Relaxed surfaces of InZr6N4 (Cmcm)

Miller indices refer to the conventional cell with roughly a = 3.3 Å, b = 11.0 Å, c = 17.2 Å. A slab's termination, or an adsorbate's site, needn't be the most stable one. Unless it was free, the lattice is the bulk crystal's, which may come from another functional.

A (001) slab with InZr beyond the crystal's formula (In3N8Zr13), relaxed in LDA:
24
Lattice="3.3049 0 0 1.6525 5.5138 0 0 0 32.1948" pbc="T T F"
In 1.652 4.028 7.041
Zr 3.305 1.688 7.769
Zr 3.305 5.054 9.273
N 3.305 1 9.777
Zr 1.652 2.431 10.491
N 3.305 3.942 11.133
Zr 1.652 5.471 11.769
N 1.652 1.485 12.456
Zr 3.305 3.015 13.152
N 1.652 4.421 13.849
Zr 1.652 0.313 14.249
In 3.305 1.715 16.097
Zr 1.652 3.992 16.097
Zr 1.652 0.313 17.946
N 1.652 4.421 18.345
Zr 3.305 3.015 19.043
N 1.652 1.485 19.739
Zr 1.652 5.471 20.426
N 3.305 3.942 21.062
Zr 1.652 2.431 21.703
N 3.305 1 22.418
Zr 3.305 5.054 22.922
Zr 3.305 1.688 24.426
In 1.652 4.028 25.154

A (001) slab with In3Zr4 beyond the crystal's formula (In8N20Zr34), relaxed in LDA:
62
Lattice="5.7561 0 0 -1.8976 6.3316 0 0 0 40.7922" pbc="T T F"
In 1.43 0.539 8.399
In 0.481 3.705 8.399
Zr 4.482 1.455 9.121
Zr 3.533 4.62 9.121
Zr 1.974 2.428 10.6
Zr 1.025 5.593 10.6
N 3.792 1.247 11.155
N 2.844 4.413 11.155
Zr 5.707 0.096 11.745
Zr 4.758 3.262 11.745
N 0.954 2.122 12.453
N 0.005 5.288 12.453
Zr 2.877 0.973 13.189
Zr 1.928 4.139 13.189
N 3.787 2.971 13.823
N 2.839 6.137 13.823
Zr -0.164 1.787 14.255
Zr -1.113 4.953 14.255
In 1.665 0.61 16.095
Zr 3.372 2.847 16.098
In 0.716 3.776 16.095
Zr 2.423 6.013 16.098
Zr -0.156 1.79 17.945
Zr -1.105 4.955 17.945
N 3.766 2.965 18.342
N 2.817 6.131 18.342
Zr 2.905 0.982 19.043
Zr 1.957 4.148 19.043
N 0.975 2.128 19.745
N 0.026 5.294 19.745
Zr -0.031 0.102 20.396
Zr -0.979 3.268 20.396
N 3.771 1.242 21.047
N 2.823 4.407 21.047
Zr 1.841 2.388 21.75
Zr 0.892 5.554 21.75
N 0.98 0.405 22.45
N 0.031 3.571 22.45
Zr 4.902 1.58 22.847
Zr 3.953 4.746 22.847
Zr 1.374 0.523 24.695
In 3.081 2.76 24.697
Zr 0.425 3.689 24.695
In 2.132 5.926 24.697
Zr 4.91 1.583 26.537
Zr 3.962 4.749 26.537
N 0.959 0.399 26.969
N 0.01 3.565 26.969
Zr 1.869 2.397 27.603
Zr 0.921 5.563 27.603
N 3.792 1.248 28.339
N 2.843 4.414 28.339
Zr -0.012 0.108 29.047
Zr -0.961 3.274 29.047
N 0.954 2.123 29.638
N 0.005 5.288 29.638
Zr 2.772 0.943 30.192
Zr 1.824 4.108 30.192
Zr 0.264 1.915 31.671
Zr -0.685 5.081 31.671
In 3.316 2.831 32.393
In 2.368 5.997 32.393

A (001) slab with In3N2Zr6 beyond the crystal's formula (In8N22Zr36), relaxed in LDA:
66
Lattice="5.7561 0 0 -1.8976 6.3316 0 0 0 40.7922" pbc="T T F"
In 3.348 2.723 7.068
Zr 0.756 3.818 7.836
In 1.743 0.489 8.053
Zr 4.821 1.457 9.22
Zr 3.869 4.594 9.2
N 0.019 3.461 9.765
Zr 1.917 2.368 10.499
Zr 1.031 5.428 10.538
N 3.799 1.15 11.105
N 2.862 4.299 11.143
Zr 4.79 3.16 11.719
Zr 3.822 6.328 11.801
N 0.989 2.032 12.44
N 0.027 5.17 12.45
Zr 2.905 0.875 13.142
Zr 1.97 4.036 13.181
N 3.802 2.862 13.84
N 2.848 6.031 13.83
Zr -0.139 1.682 14.247
Zr -1.084 4.856 14.256
In 1.692 0.513 16.09
Zr 3.402 2.744 16.103
In 0.743 3.667 16.096
Zr 2.447 5.909 16.092
Zr -0.127 1.685 17.947
Zr -1.074 4.855 17.945
N 3.797 2.864 18.343
N 2.846 6.027 18.342
Zr 2.934 0.88 19.044
Zr 1.987 4.046 19.044
N 1.005 2.028 19.747
N 0.057 5.191 19.746
Zr 0 0.001 20.396
Zr -0.948 3.165 20.397
N 3.802 1.138 21.046
N 2.853 4.307 21.046
Zr 1.873 2.286 21.748
Zr 0.923 5.452 21.749
N 1.01 0.302 22.449
N 0.064 3.47 22.451
Zr 4.934 1.481 22.846
Zr 3.983 4.643 22.848
Zr 1.406 0.421 24.69
In 3.115 2.653 24.702
Zr 0.462 3.588 24.7
In 2.167 5.83 24.696
Zr 4.946 1.483 26.545
Zr 3.993 4.641 26.536
N 1.005 0.304 26.952
N 0.061 3.466 26.962
Zr 0.94 5.461 27.611
Zr 1.902 2.291 27.651
N 2.882 4.328 28.342
N 3.819 1.134 28.352
Zr -0.912 3.169 28.991
Zr 0.018 0.006 29.073
N 0.047 5.198 29.65
N 1.009 2.016 29.687
Zr 2.89 0.797 30.293
Zr 1.878 4.069 30.255
N 2.891 6.037 31.027
Zr -0.013 1.709 31.572
Zr -0.96 4.903 31.592
In 3.065 2.677 32.739
Zr 2.154 5.679 32.956
In 1.459 0.443 33.724

A (001) slab with InN2Zr6 beyond the crystal's formula (In6N22Zr36), relaxed in LDA:
64
Lattice="5.7561 0 0 -1.8976 6.3316 0 0 0 40.7922" pbc="T T F"
Zr 0.996 3.727 7.978
In 1.617 0.496 8.193
Zr 4.709 1.533 9.165
Zr 3.847 4.537 9.219
N 0.04 3.453 9.764
Zr 1.917 2.35 10.544
Zr 1.019 5.428 10.534
N 3.802 1.144 11.095
N 2.865 4.305 11.162
Zr 4.794 3.147 11.719
Zr 5.714 0.002 11.768
N 0.975 2.032 12.461
N 0.028 5.169 12.455
Zr 2.904 0.867 13.14
Zr 1.965 4.039 13.189
N 3.796 2.86 13.844
N 2.848 6.03 13.821
Zr -0.151 1.676 14.248
Zr -1.091 4.851 14.248
In 1.69 0.509 16.082
Zr 3.395 2.745 16.11
In 0.737 3.667 16.091
Zr 2.445 5.904 16.097
Zr -0.125 1.685 17.945
Zr -1.073 4.855 17.944
N 3.799 2.863 18.345
N 2.847 6.028 18.342
Zr 2.935 0.879 19.045
Zr 1.988 4.045 19.043
N 1.005 2.027 19.746
N 0.057 5.192 19.746
Zr 0 0.001 20.396
Zr -0.948 3.165 20.396
N 3.802 1.139 21.047
N 2.853 4.306 21.047
Zr 1.872 2.287 21.748
Zr 0.922 5.452 21.749
N 1.008 0.303 22.448
N 0.062 3.47 22.45
Zr 4.932 1.481 22.848
Zr 3.983 4.643 22.848
Zr 1.412 0.421 24.682
In 3.117 2.657 24.711
Zr 0.465 3.594 24.695
In 2.173 5.831 24.701
Zr 4.958 1.49 26.544
Zr 4.001 4.646 26.545
N 1.011 0.306 26.949
N 0.061 3.467 26.971
Zr 0.945 5.459 27.603
Zr 1.903 2.299 27.652
N 3.832 1.134 28.332
N 2.882 4.328 28.337
Zr -0.906 3.164 29.024
Zr 0.013 0.018 29.073
N 0.044 5.193 29.63
N 1.005 2.022 29.697
Zr 2.89 0.816 30.248
Zr 1.891 4.069 30.259
N 2.869 6.044 31.028
Zr 0.098 1.633 31.627
Zr -0.937 4.96 31.574
In 3.191 2.67 32.599
Zr 1.914 5.77 32.814

A (001) slab with In2 beyond the crystal's formula (In6N16Zr24), relaxed in LDA:
46
Lattice="3.3049 0 0 0 11.0275 0 0 0 32.1948" pbc="T T F"
In 0 1.679 7.257
In 1.652 7.494 7.399
Zr 1.652 4.022 7.7
Zr 1.652 0.262 9.255
Zr 0 5.969 9.259
N 1.652 4.49 9.766
N 0 9.972 9.833
Zr 0 3.035 10.423
Zr 1.652 8.58 10.528
N 1.652 1.476 11.061
N 0 7.056 11.154
Zr 0 0.009 11.81
Zr 1.652 5.519 11.754
N 0 3.968 12.407
N 1.652 9.502 12.474
Zr 1.652 2.444 13.109
Zr 0 7.963 13.192
N 1.652 6.55 13.837
N 0 1.055 13.861
Zr 0 5.127 14.23
Zr 1.652 10.674 14.278
Zr 0 1.468 16.121
In 1.652 3.738 16.08
Zr 1.652 6.982 16.074
In 0 9.252 16.114
Zr 0 5.16 17.917
Zr 1.652 10.641 17.965
N 1.652 6.568 18.334
N 0 1.036 18.358
Zr 1.652 2.449 19.003
Zr 0 7.957 19.086
N 0 3.988 19.721
N 1.652 9.481 19.788
Zr 0 0.005 20.441
Zr 1.652 5.523 20.385
N 1.652 1.542 21.041
N 0 6.99 21.134
Zr 0 3.066 21.667
Zr 1.652 8.549 21.772
N 1.652 4.458 22.362
N 0 10.004 22.428
Zr 1.652 0.455 22.936
Zr 0 5.776 22.94
Zr 0 9.536 24.495
In 0 1.98 24.795
In 1.652 7.193 24.938

A (001) slab with N2Zr3 beyond the crystal's formula (In2N10Zr15), relaxed in LDA:
27
Lattice="3.3049 0 0 1.6525 5.5138 0 0 0 34.894" pbc="T T F"
Zr 1.652 2.628 7.715
N 3.305 3.988 8.182
Zr 1.652 5.444 8.825
N 1.652 1.543 9.475
Zr 3.305 3.036 10.286
N 1.652 4.522 10.872
Zr 1.652 0.414 11.315
Zr 1.652 4.066 13.123
In 3.305 1.79 13.175
Zr 1.652 0.362 15
N 1.652 4.453 15.385
Zr 3.305 3.062 16.098
N 1.652 1.545 16.798
Zr 0 0 17.447
N 3.305 3.969 18.096
Zr 1.652 2.451 18.796
N 3.305 1.061 19.509
Zr 3.305 5.152 19.894
In 1.652 3.724 21.719
Zr 3.305 1.448 21.771
Zr 3.305 5.1 23.579
N 3.305 0.992 24.022
Zr 1.652 2.477 24.608
N 3.305 3.971 25.419
Zr 3.305 0.07 26.07
N 1.652 1.525 26.712
Zr 3.305 2.886 27.179
